Relaxed crystal structures

Sr2CuNiN2 (Pmmm), relaxed in r2SCAN:
{"group": "Pmmm", "cell": {"a": 3.573, "b": 3.744, "c": 7.595}, "sites": [["Sr", "2q", 0, 0, 0.2494], ["Cu", "1f", 0.5, 0.5, 0], ["Ni", "1h", 0.5, 0.5, 0.5], ["N", "1b", 0.5, 0, 0], ["N", "1g", 0, 0.5, 0.5]]}

Sr2CuNiN2 (P21/c), relaxed in r2SCAN:
{"group": "P2_1/c", "cell": {"a": 13.205, "b": 5.286, "c": 9.063, "beta": 89.71}, "sites": [["Sr", "4e", 0.2513, -0.0051, 0.0135], ["Sr", "4e", 0.0867, -0.0203, 0.3352], ["Sr", "4e", 0.4134, -0.0177, 0.3356], ["Ni", "2a", 0, 0, 0], ["Cu", "2b", 0.5, 0, 0], ["Cu", "4e", 0.1584, 0.4744, 0.1678], ["Ni", "4e", 0.3402, 0.4734, 0.1673], ["N", "4e", 0.0779, 0.2335, 0.0815], ["N", "4e", 0.4214, 0.2406, 0.0848], ["N", "4e", 0.2511, 0.7018, 0.2478]]}

Sr2CuNiN2 (P21/m), relaxed in r2SCAN:
{"group": "P2_1/m", "cell": {"a": 9.052, "b": 13.197, "c": 5.29, "beta": 91.48}, "sites": [["Sr", "2e", 0.0162, 0.25, 0.9839], ["Sr", "2e", 0.512, 0.25, 0.4928], ["Sr", "4f", 0.3346, 0.0849, 0.9745], ["Sr", "4f", 0.8366, 0.088, 0.5142], ["Ni", "2a", 0, 0, 0], ["Ni", "4f", 0.1652, 0.1608, 0.4589], ["Cu", "2d", 0.5, 0, 0.5], ["Cu", "4f", 0.6705, 0.1573, 0.0113], ["N", "4f", 0.0837, 0.0773, 0.2324], ["N", "2e", 0.2455, 0.25, 0.6871], ["N", "4f", 0.5835, 0.0807, 0.2584], ["N", "2e", 0.75, 0.25, 0.7836]]}
